Relaxed structures from a DFT study of Be on Ga's site at the intrinsic stacking fault on (111) in GaN (F-43m)

They can include metastable forms and reference structures, such as a clean host or a free molecule. Learned potentials proposed many of the starting structures, and made any amorphous part.

A guest at one site (BeGa95N96, charge -1), relaxed in r2SCAN:
192
Lattice="9.543 -5.5097 0 0 11.0193 0 0 0 20.7713" pbc="T T T"
Ga 4.771 -2.755 0.001
Ga 7.952 -2.754 -0.001
Ga 0 0 -0.001
Ga 3.181 0 -0.001
Ga 6.362 0 0.001
Ga 1.591 2.755 -0.001
Ga 4.773 2.755 -0.001
Ga 7.953 2.755 0.001
Ga 0 5.509 0.001
Ga 3.181 5.509 0.001
Ga 6.363 5.51 0.001
Ga 1.591 8.263 -0.001
N 7.952 -2.754 1.949
N 0 0 1.948
N 3.181 0 1.948
N 1.591 2.755 1.948
N 4.773 2.755 1.949
N 1.591 8.263 1.949
N 4.772 -2.755 1.952
N 6.362 0 1.952
N 7.952 2.755 1.952
N 0 5.51 1.952
N 3.181 5.51 1.952
N 6.362 5.509 1.952
Ga 6.363 -3.674 2.606
Ga 1.591 -0.919 2.602
Ga 4.771 -0.918 2.605
Ga 7.954 -0.919 2.606
Ga 0 1.837 2.602
Ga 3.182 1.837 2.602
Ga 6.362 1.836 2.606
Ga 1.591 4.59 2.605
Ga 4.771 4.591 2.606
Ga 7.953 4.592 2.605
Ga 0 7.347 2.606
Ga 3.181 7.347 2.606
N 1.591 -0.919 4.546
N 0 1.837 4.546
N 3.182 1.837 4.546
N 6.365 -3.675 4.553
N 4.772 -0.918 4.551
N 7.955 -0.919 4.553
N 6.36 1.835 4.554
N 1.591 4.591 4.551
N 4.769 4.59 4.554
N 7.953 4.591 4.551
N 0 7.349 4.554
N 3.182 7.349 4.553
Ga 7.959 -4.593 5.214
Ga 3.18 -1.831 5.214
Ga 6.363 -1.837 5.207
Ga 1.591 0.918 5.205
Ga 4.766 0.917 5.214
Ga 7.953 0.918 5.209
Ga 0.005 3.669 5.214
Ga 3.177 3.669 5.214
Ga 6.362 3.673 5.207
Ga 1.591 6.428 5.207
Ga 4.772 6.428 5.209
Ga 0.002 9.189 5.214
N 6.361 -1.836 7.149
N 1.591 0.918 7.13
N 6.364 3.674 7.149
N 1.591 6.426 7.15
N 7.963 -4.594 7.156
N 3.178 -1.827 7.156
N 4.761 0.916 7.156
N 7.953 0.918 7.153
N 0.008 3.665 7.156
N 3.174 3.665 7.156
N 4.772 6.428 7.153
N 0.003 9.193 7.156
Ga 7.954 -2.755 7.806
Ga 4.765 -2.749 7.808
Ga 6.354 0.003 7.808
Ga 4.771 2.754 7.806
Ga 7.96 2.76 7.808
Ga 0.002 5.501 7.808
Ga 3.18 5.501 7.808
Ga 6.37 5.513 7.808
Ga 1.591 8.265 7.806
Ga 0.027 0.015 7.854
Ga 3.155 0.015 7.854
Ga 1.591 2.724 7.854
N 7.947 -2.752 9.745
N 4.757 -2.745 9.75
N 6.346 0.008 9.75
N 4.777 2.758 9.745
N 7.968 2.765 9.75
N 0.002 5.491 9.75
N 3.18 5.491 9.75
N 6.379 5.517 9.75
N 1.591 8.258 9.745
N 0.097 0.056 9.784
N 3.085 0.055 9.784
N 1.591 2.644 9.784
Ga 8.01 -4.595 10.382
Ga 3.156 -1.785 10.382
Ga 6.359 -1.835 10.387
Be 1.591 0.918 10.391
Ga 4.714 0.914 10.382
Ga 7.953 0.918 10.386
Ga 0.032 3.625 10.382
Ga 3.149 3.625 10.382
Ga 6.365 3.675 10.387
Ga 1.591 6.424 10.387
Ga 4.772 6.428 10.386
Ga 0.026 9.234 10.382
N 1.591 0.918 12.217
N 7.954 -4.589 12.335
N 6.36 -1.835 12.338
N 4.771 0.92 12.335
N 7.953 0.918 12.337
N -0.001 3.671 12.335
N 3.182 3.671 12.335
N 6.365 3.674 12.338
N 1.591 6.425 12.338
N 4.772 6.428 12.337
N 0.003 9.183 12.335
N 3.179 9.183 12.335
Ga 0.037 0.021 12.927
Ga 3.144 0.021 12.927
Ga 1.591 2.712 12.927
Ga 4.765 -2.751 12.969
Ga 7.954 -2.756 12.97
Ga 6.355 0.004 12.969
Ga 4.771 2.754 12.97
Ga 7.96 2.759 12.969
Ga 0 5.501 12.969
Ga 3.181 5.501 12.969
Ga 6.369 5.514 12.969
Ga 1.591 8.266 12.97
N 4.77 -2.755 14.928
N 7.951 -2.754 14.928
N 0.006 0.003 14.907
N 3.176 0.003 14.907
N 6.361 0.001 14.928
N 1.591 2.748 14.907
N 4.773 2.756 14.928
N 7.955 2.755 14.928
N 0 5.508 14.928
N 3.182 5.508 14.928
N 6.363 5.511 14.928
N 1.591 8.262 14.928
Ga 6.361 -3.672 15.568
Ga 1.591 -0.914 15.557
Ga 4.763 -0.913 15.557
Ga 7.951 -0.918 15.568
Ga 0.004 1.834 15.557
Ga 3.178 1.834 15.557
Ga 6.363 1.838 15.568
Ga 1.591 4.581 15.557
Ga 4.774 4.591 15.568
Ga 7.962 4.596 15.557
Ga 0.001 7.344 15.568
Ga 3.18 7.344 15.568
N 6.361 -3.672 17.525
N 1.591 -0.918 17.519
N 4.769 -0.917 17.518
N 7.952 -0.918 17.525
N 0.001 1.836 17.519
N 3.181 1.836 17.519
N 6.363 1.837 17.525
N 1.591 4.588 17.518
N 4.773 4.592 17.525
N 7.955 4.593 17.518
N 0 7.345 17.525
N 3.181 7.345 17.525
Ga 7.954 -4.591 18.166
Ga 3.18 -1.836 18.166
Ga 6.359 -1.835 18.167
Ga 1.591 0.918 18.164
Ga 4.771 0.919 18.166
Ga 7.953 0.918 18.17
Ga 0 3.672 18.166
Ga 3.181 3.672 18.166
Ga 6.365 3.675 18.167
Ga 1.591 6.424 18.167
Ga 4.772 6.428 18.17
Ga 0.001 9.183 18.166
N 7.953 -4.591 20.121
N 3.181 -1.837 20.121
N 6.361 -1.836 20.122
N 1.591 0.918 20.12
N 4.772 0.919 20.121
N 7.953 0.918 20.124
N 0 3.673 20.121
N 3.182 3.673 20.121
N 6.364 3.674 20.122
N 1.591 6.426 20.122
N 4.772 6.428 20.124
N 0.001 9.182 20.121

A guest at one site (BeGa95N96, charge -1), relaxed in r2SCAN:
192
Lattice="9.543 -5.5097 0 0 11.0193 0 0 0 20.7713" pbc="T T T"
Ga 4.774 -2.756 0.009
Ga 7.953 -2.755 0.009
Ga 0 0 0.009
Ga 3.181 0 0.009
Ga 6.362 0 0.005
Ga 1.591 2.755 0.009
Ga 4.77 2.754 0.009
Ga 7.953 2.755 0.009
Ga 0 5.512 0.009
Ga 3.181 5.51 0.005
Ga 6.363 5.509 0.009
Ga 1.591 8.265 0.009
N 4.778 -2.758 1.956
N 7.954 -2.754 1.955
N 0 0 1.954
N 3.181 -0.002 1.955
N 6.362 0 1.951
N 1.59 2.755 1.955
N 4.766 2.751 1.956
N 7.952 2.756 1.955
N 0 5.516 1.956
N 3.181 5.51 1.951
N 6.363 5.508 1.955
N 1.592 8.265 1.955
Ga 6.37 -3.678 2.621
Ga 1.589 -0.917 2.618
Ga 4.773 -0.92 2.609
Ga 7.954 -0.916 2.609
Ga 0 1.834 2.618
Ga 3.174 1.832 2.621
Ga 6.36 1.836 2.609
Ga 1.59 4.593 2.609
Ga 4.771 4.59 2.609
Ga 7.955 4.592 2.618
Ga 3.184 7.346 2.609
Ga 0 7.355 2.621
N 6.378 -3.682 4.565
N 1.592 -0.919 4.555
N 4.777 -0.922 4.552
N 7.954 -0.912 4.552
N 0 1.837 4.555
N 3.166 1.828 4.565
N 6.357 1.834 4.552
N 1.59 4.597 4.552
N 4.767 4.588 4.552
N 7.952 4.591 4.555
N 3.187 7.344 4.552
N 0 7.364 4.565
Ga 3.181 -1.836 5.205
Ga 6.369 -1.842 5.209
Ga 4.764 0.915 5.209
Ga 7.955 0.927 5.209
Ga 0 3.672 5.205
Ga 3.175 3.667 5.209
Ga 6.363 3.673 5.205
Ga 1.589 6.436 5.209
Ga 4.78 6.425 5.209
Ga 7.977 -4.606 5.26
Ga 1.567 0.904 5.26
Ga 0 9.211 5.26
N 3.186 -1.84 7.146
N 0 3.679 7.146
N 6.357 3.67 7.146
N 8.05 -4.647 7.191
N 6.378 -1.846 7.153
N 1.494 0.862 7.191
N 4.756 0.909 7.153
N 7.954 0.936 7.153
N 3.166 3.663 7.153
N 1.59 6.446 7.153
N 4.788 6.419 7.153
N 0 9.294 7.191
Ga 4.775 -2.757 7.791
Ga 7.979 -2.807 7.789
Be 0.001 0 7.799
Ga 3.124 0.004 7.789
Ga 6.362 0 7.793
Ga 1.565 2.703 7.789
Ga 4.769 2.753 7.791
Ga 7.985 2.803 7.789
Ga 0 5.513 7.791
Ga 3.181 5.51 7.793
Ga 6.42 5.513 7.789
Ga 1.559 8.312 7.789
N 0 0 9.626
N 4.774 -2.756 9.742
N 7.955 -2.755 9.742
N 3.181 -0.002 9.742
N 6.362 0 9.743
N 1.589 2.755 9.742
N 4.77 2.754 9.742
N 7.952 2.756 9.742
N 0 5.512 9.742
N 3.181 5.51 9.743
N 6.363 5.508 9.742
N 1.592 8.266 9.742
Ga 7.99 -4.613 10.336
Ga 1.554 0.897 10.336
Ga 0 9.225 10.336
Ga 3.18 -1.836 10.376
Ga 6.368 -1.841 10.376
Ga 4.765 0.915 10.376
Ga 7.954 0.925 10.376
Ga 0 3.672 10.376
Ga 3.176 3.669 10.376
Ga 6.364 3.674 10.376
Ga 1.59 6.435 10.376
Ga 4.779 6.425 10.376
N 7.958 -4.594 12.314
N 3.182 -1.837 12.332
N 6.363 -1.837 12.333
N 1.586 0.915 12.314
N 4.771 0.918 12.333
N 7.953 0.919 12.333
N 0 3.674 12.332
N 3.181 3.673 12.333
N 6.361 3.672 12.332
N 1.591 6.428 12.333
N 4.772 6.428 12.333
N 0 9.188 12.314
Ga 4.772 -2.755 12.97
Ga 7.954 -2.762 12.961
Ga 0 0 12.962
Ga 3.174 0.002 12.961
Ga 6.362 0 12.97
Ga 1.59 2.747 12.961
Ga 4.772 2.755 12.97
Ga 7.958 2.759 12.961
Ga 0 5.509 12.97
Ga 3.181 5.509 12.97
Ga 6.369 5.512 12.961
Ga 1.585 8.269 12.961
N 4.771 -2.755 14.927
N 7.953 -2.757 14.922
N 0 0 14.924
N 3.18 0.001 14.922
N 6.362 0 14.927
N 1.591 2.753 14.922
N 4.772 2.755 14.927
N 7.954 2.756 14.922
N 0 5.509 14.927
N 3.181 5.509 14.927
N 6.364 5.51 14.922
N 1.589 8.265 14.922
Ga 6.363 -3.674 15.57
Ga 1.59 -0.918 15.569
Ga 4.77 -0.917 15.57
Ga 7.953 -0.92 15.57
Ga 0 1.836 15.569
Ga 3.181 1.836 15.57
Ga 6.364 1.837 15.57
Ga 1.591 4.589 15.57
Ga 4.774 4.592 15.57
Ga 7.954 4.592 15.569
Ga 0 7.347 15.57
Ga 3.18 7.347 15.57
N 6.363 -3.673 17.524
N 1.591 -0.919 17.525
N 4.771 -0.918 17.524
N 7.953 -0.919 17.524
N 0 1.837 17.525
N 3.181 1.836 17.524
N 6.363 1.837 17.524
N 1.591 4.591 17.524
N 4.772 4.591 17.524
N 7.953 4.591 17.525
N 0 7.346 17.524
N 3.181 7.346 17.524
Ga 7.953 -4.592 18.175
Ga 3.181 -1.837 18.175
Ga 6.362 -1.837 18.174
Ga 1.591 0.918 18.175
Ga 4.772 0.918 18.174
Ga 7.953 0.918 18.174
Ga 0 3.673 18.175
Ga 3.182 3.673 18.174
Ga 6.362 3.673 18.175
Ga 1.591 6.428 18.174
Ga 4.772 6.428 18.174
Ga 0 9.183 18.175
N 7.953 -4.592 20.125
N 3.183 -1.837 20.126
N 6.363 -1.837 20.124
N 1.591 0.918 20.125
N 4.771 0.918 20.124
N 7.953 0.919 20.124
N 0 3.674 20.126
N 3.181 3.673 20.124
N 6.361 3.672 20.126
N 1.591 6.428 20.124
N 4.773 6.427 20.124
N 0 9.183 20.125

A guest at one site (BeGa95N96, charge -1), relaxed in r2SCAN:
192
Lattice="9.543 -5.5097 0 0 11.0193 0 0 0 20.7713" pbc="T T T"
N 4.77 -2.754 1.947
N 7.953 -2.755 1.947
N 0.001 0 1.945
N 3.182 0 1.947
N 1.592 2.755 1.947
N 4.774 2.756 1.947
N 7.953 2.754 1.947
N 0.001 5.507 1.947
N 6.362 5.51 1.947
N 1.591 8.264 1.947
N 6.363 0 1.951
N 3.182 5.509 1.951
Ga 6.362 -3.673 2.596
Ga 1.591 -0.919 2.595
Ga 4.771 -0.918 2.599
Ga 7.953 -0.919 2.599
Ga 0.001 1.836 2.595
Ga 3.183 1.837 2.596
Ga 6.363 1.837 2.599
Ga 1.591 4.59 2.599
Ga 4.773 4.591 2.599
Ga 7.953 4.591 2.595
Ga 0.001 7.345 2.596
Ga 3.181 7.346 2.599
N 6.361 -3.673 4.546
N 1.591 -0.919 4.545
N 4.772 -0.919 4.549
N 7.953 -0.919 4.549
N 0.001 1.837 4.545
N 3.183 1.837 4.546
N 6.363 1.837 4.549
N 1.591 4.591 4.549
N 4.772 4.591 4.549
N 7.953 4.591 4.545
N 0.001 7.344 4.546
N 3.182 7.346 4.549
Ga 7.953 -4.591 5.198
Ga 3.18 -1.836 5.204
Ga 6.363 -1.837 5.203
Ga 1.592 0.918 5.198
Ga 4.772 0.918 5.203
Ga 7.953 0.919 5.203
Ga 0.001 3.671 5.204
Ga 3.181 3.672 5.203
Ga 6.364 3.674 5.204
Ga 1.591 6.428 5.203
Ga 4.773 6.428 5.203
Ga 0.001 9.182 5.198
N 7.953 -4.591 7.14
N 3.18 -1.836 7.15
N 6.364 -1.838 7.149
N 1.591 0.918 7.14
N 4.771 0.917 7.149
N 7.953 0.92 7.149
N 0.001 3.67 7.15
N 3.18 3.672 7.149
N 6.365 3.674 7.15
N 1.591 6.429 7.149
N 4.774 6.427 7.149
N 0.001 9.182 7.14
Ga 4.771 -2.754 7.805
Ga 7.954 -2.762 7.812
Ga 0.001 0 7.801
Ga 3.175 0.002 7.812
Ga 6.363 0 7.807
Ga 1.59 2.748 7.812
Ga 4.773 2.755 7.805
Ga 7.959 2.759 7.812
Ga 0.001 5.508 7.805
Ga 3.182 5.509 7.807
Ga 6.369 5.512 7.812
Ga 1.586 8.268 7.812
N 4.773 -2.755 9.747
N 0.001 0 9.724
N 6.363 0 9.75
N 4.772 2.754 9.747
N 0.001 5.51 9.747
N 3.182 5.509 9.75
N 7.956 -2.765 9.753
N 3.171 0.003 9.753
N 1.589 2.744 9.753
N 7.961 2.762 9.753
N 6.373 5.512 9.753
N 1.583 8.272 9.753
Ga 7.98 -4.607 10.448
Ga 3.18 -1.836 10.401
Ga 6.369 -1.842 10.402
Ga 1.564 0.902 10.448
Ga 4.764 0.915 10.402
Ga 7.955 0.926 10.402
Ga 0.001 3.67 10.401
Ga 3.175 3.667 10.402
Ga 6.365 3.674 10.401
Ga 1.589 6.436 10.402
Ga 4.78 6.425 10.402
Ga 0.001 9.214 10.448
N 3.185 -1.839 12.342
N 6.377 -1.847 12.344
N 4.756 0.911 12.344
N 7.955 0.935 12.344
N 0.001 3.677 12.342
N 3.168 3.662 12.344
N 6.359 3.671 12.342
N 1.589 6.445 12.344
N 4.788 6.421 12.344
N 8.05 -4.648 12.377
N 1.494 0.862 12.377
N 0.001 9.295 12.377
Ga 4.773 -2.756 12.981
Ga 7.976 -2.809 12.975
Be 0.001 0 12.982
Ga 3.123 0.007 12.976
Ga 6.363 0 12.979
Ga 1.568 2.7 12.975
Ga 4.771 2.754 12.981
Ga 7.989 2.801 12.975
Ga 0.001 5.511 12.981
Ga 3.182 5.509 12.979
Ga 6.421 5.517 12.975
Ga 1.556 8.311 12.975
N 0.001 0 14.81
N 4.771 -2.755 14.933
N 7.953 -2.757 14.931
N 3.18 0.001 14.931
N 6.363 0 14.932
N 1.591 2.753 14.931
N 4.773 2.755 14.933
N 7.955 2.755 14.931
N 0.001 5.509 14.933
N 3.182 5.509 14.932
N 6.364 5.51 14.931
N 1.589 8.265 14.931
Ga 1.554 -0.897 15.526
Ga 0.001 1.793 15.526
Ga 7.99 4.613 15.526
Ga 6.365 -3.675 15.569
Ga 4.765 -0.915 15.566
Ga 7.954 -0.926 15.566
Ga 3.179 1.835 15.569
Ga 6.369 1.841 15.566
Ga 1.591 4.583 15.566
Ga 4.779 4.595 15.566
Ga 0.001 7.349 15.569
Ga 3.175 7.35 15.566
N 6.361 -3.673 17.527
N 1.586 -0.915 17.505
N 4.771 -0.917 17.525
N 7.952 -0.92 17.525
N 0.001 1.83 17.505
N 3.183 1.837 17.527
N 6.364 1.836 17.525
N 1.592 4.59 17.525
N 4.773 4.593 17.525
N 7.959 4.594 17.505
N 0.001 7.344 17.527
N 3.18 7.346 17.525
Ga 7.957 -4.594 18.156
Ga 3.173 -1.832 18.154
Ga 6.361 -1.837 18.166
Ga 1.587 0.916 18.156
Ga 4.773 0.919 18.166
Ga 7.954 0.916 18.166
Ga 0.001 3.663 18.154
Ga 3.183 3.673 18.166
Ga 6.371 3.678 18.154
Ga 1.59 6.426 18.166
Ga 4.771 6.429 18.166
Ga 0.001 9.187 18.156
N 7.953 -4.592 20.117
N 3.179 -1.835 20.116
N 6.361 -1.836 20.123
N 1.591 0.918 20.117
N 4.773 0.919 20.123
N 7.953 0.917 20.123
N 0.001 3.67 20.116
N 3.183 3.673 20.123
N 6.365 3.674 20.116
N 1.591 6.426 20.123
N 4.771 6.428 20.123
N 0.001 9.183 20.117
Ga 4.769 -2.753 20.764
Ga 7.953 -2.756 20.763
Ga 0.001 0 20.762
Ga 3.181 0 20.763
Ga 6.363 0 20.768
Ga 1.591 2.753 20.763
Ga 4.775 2.756 20.764
Ga 7.954 2.755 20.763
Ga 0.001 5.506 20.764
Ga 3.182 5.509 20.768
Ga 6.364 5.51 20.763
Ga 1.59 8.265 20.763

A guest at one site (BeGa95N96, charge -1), relaxed in r2SCAN:
192
Lattice="9.543 -5.5097 0 0 11.0193 0 0 0 20.7713" pbc="T T T"
Ga 4.774 -2.754 0.012
Ga 7.96 -2.759 0.023
Ga 0.002 0.002 0.02
Ga 3.179 0.002 0.02
Ga 6.363 -0.001 0.012
Ga 1.591 2.754 0.02
Ga 4.764 2.751 0.023
Ga 7.951 2.755 0.012
Ga 0.001 5.512 0.012
Ga 3.18 5.512 0.012
Ga 6.361 5.509 0.012
Ga 1.591 8.274 0.023
N 4.777 -2.756 1.955
N 7.968 -2.763 1.968
N -0.001 0 1.957
N 3.182 0 1.957
N 6.366 -0.003 1.955
N 4.756 2.747 1.968
N 1.591 2.757 1.957
N 7.947 2.753 1.955
N 0.001 5.516 1.955
N 3.18 5.516 1.955
N 6.358 5.506 1.955
N 1.591 8.283 1.968
Ga 6.37 -3.675 2.612
Ga 4.77 -0.917 2.609
Ga 7.959 -0.923 2.612
Ga 6.354 1.834 2.612
Ga 1.591 4.59 2.609
Ga 4.765 4.586 2.612
Ga 7.954 4.593 2.609
Ga 0.002 7.355 2.612
Ga 3.18 7.355 2.612
Ga 1.591 -0.889 2.662
Ga 0.025 1.823 2.662
Ga 3.157 1.823 2.662
N 6.378 -3.68 4.556
N 4.775 -0.92 4.552
N 7.967 -0.927 4.556
N 1.591 -0.805 4.592
N 0.098 1.781 4.592
N 3.084 1.781 4.592
N 6.346 1.829 4.556
N 1.591 4.596 4.552
N 4.757 4.582 4.556
N 7.949 4.59 4.552
N 0.001 7.365 4.556
N 3.18 7.365 4.556
Ga 8.011 -4.584 5.19
Ga 3.146 -1.789 5.19
Ga 6.364 -1.837 5.193
Be 1.591 0.919 5.198
Ga 4.713 0.926 5.19
Ga 7.953 0.919 5.194
Ga 0.024 3.62 5.19
Ga 3.158 3.62 5.19
Ga 6.36 3.673 5.193
Ga 1.591 6.431 5.193
Ga 4.772 6.429 5.194
Ga 0.035 9.231 5.19
N 1.591 0.919 7.028
N 7.954 -4.591 7.146
N 3.18 -1.835 7.146
N 6.362 -1.836 7.146
N 4.771 0.919 7.146
N 7.953 0.919 7.147
N 0.001 3.673 7.146
N 3.181 3.673 7.146
N 6.362 3.674 7.146
N 1.591 6.428 7.146
N 4.772 6.429 7.147
N 0.001 9.184 7.146
Ga 0.037 0.022 7.744
Ga 3.144 0.022 7.744
Ga 1.591 2.713 7.744
Ga 7.956 -2.756 7.783
Ga 4.767 -2.75 7.782
Ga 6.356 0.003 7.782
Ga 4.769 2.754 7.783
Ga 7.958 2.76 7.782
Ga 0.002 5.504 7.782
Ga 3.18 5.504 7.782
Ga 6.369 5.512 7.782
Ga 1.591 8.268 7.783
N 4.772 -2.754 9.739
N 7.952 -2.754 9.738
N 0.005 0.004 9.721
N 3.176 0.004 9.721
N 6.362 0.001 9.739
N 1.591 2.75 9.721
N 4.772 2.756 9.738
N 7.953 2.756 9.739
N 0 5.51 9.739
N 3.181 5.51 9.739
N 6.363 5.51 9.739
N 1.591 8.264 9.738
Ga 7.959 -4.594 10.369
Ga 3.18 -1.829 10.369
Ga 6.363 -1.836 10.377
Ga 1.591 0.919 10.372
Ga 4.765 0.916 10.369
Ga 7.953 0.919 10.377
Ga 0.006 3.669 10.369
Ga 3.175 3.669 10.369
Ga 6.362 3.673 10.377
Ga 1.591 6.429 10.377
Ga 4.772 6.429 10.377
Ga 0.001 9.19 10.369
N 7.954 -4.592 12.328
N 3.181 -1.834 12.328
N 6.362 -1.836 12.332
N 1.591 0.919 12.33
N 4.77 0.918 12.328
N 7.953 0.919 12.333
N 0.002 3.673 12.328
N 3.18 3.673 12.328
N 6.362 3.674 12.332
N 1.591 6.429 12.332
N 4.772 6.428 12.333
N 0 9.185 12.328
Ga 4.771 -2.753 12.973
Ga 7.954 -2.755 12.971
Ga 0.001 0.001 12.973
Ga 3.181 0.001 12.973
Ga 6.361 0.001 12.973
Ga 1.591 2.755 12.973
Ga 4.77 2.755 12.971
Ga 7.954 2.756 12.973
Ga 0 5.509 12.973
Ga 3.181 5.509 12.973
Ga 6.363 5.511 12.973
Ga 1.591 8.267 12.971
N 4.771 -2.754 14.927
N 7.953 -2.755 14.926
N 0 0 14.928
N 3.181 0 14.928
N 6.362 0.001 14.927
N 1.591 2.756 14.928
N 4.771 2.755 14.926
N 7.953 2.756 14.927
N 0 5.51 14.927
N 3.181 5.51 14.927
N 6.363 5.51 14.927
N 1.591 8.266 14.926
Ga 6.363 -3.672 15.576
Ga 1.591 -0.918 15.578
Ga 4.772 -0.918 15.578
Ga 7.953 -0.918 15.576
Ga 0 1.837 15.578
Ga 3.181 1.837 15.578
Ga 6.362 1.837 15.576
Ga 1.591 4.592 15.578
Ga 4.772 4.592 15.576
Ga 7.953 4.592 15.578
Ga 0.001 7.347 15.576
Ga 3.181 7.347 15.576
N 6.363 -3.673 17.527
N 1.591 -0.918 17.528
N 4.773 -0.918 17.529
N 7.953 -0.918 17.527
N 0 1.837 17.528
N 3.181 1.837 17.528
N 6.361 1.837 17.527
N 1.591 4.593 17.529
N 4.771 4.592 17.527
N 7.951 4.591 17.529
N 0 7.347 17.527
N 3.181 7.347 17.527
Ga 7.953 -4.591 18.183
Ga 3.181 -1.836 18.183
Ga 6.364 -1.837 18.183
Ga 1.591 0.919 18.183
Ga 4.771 0.919 18.183
Ga 7.953 0.919 18.179
Ga 0 3.674 18.183
Ga 3.181 3.674 18.183
Ga 6.36 3.673 18.183
Ga 1.591 6.431 18.183
Ga 4.772 6.429 18.179
Ga 0 9.184 18.183
N 7.953 -4.592 20.129
N 3.182 -1.835 20.129
N 6.368 -1.839 20.13
N 1.591 0.919 20.128
N 4.772 0.917 20.129
N 7.953 0.919 20.125
N 0.001 3.674 20.129
N 3.18 3.674 20.129
N 6.357 3.671 20.13
N 9.542 3.674 20.129
N 1.591 6.435 20.13
N 4.772 6.429 20.125
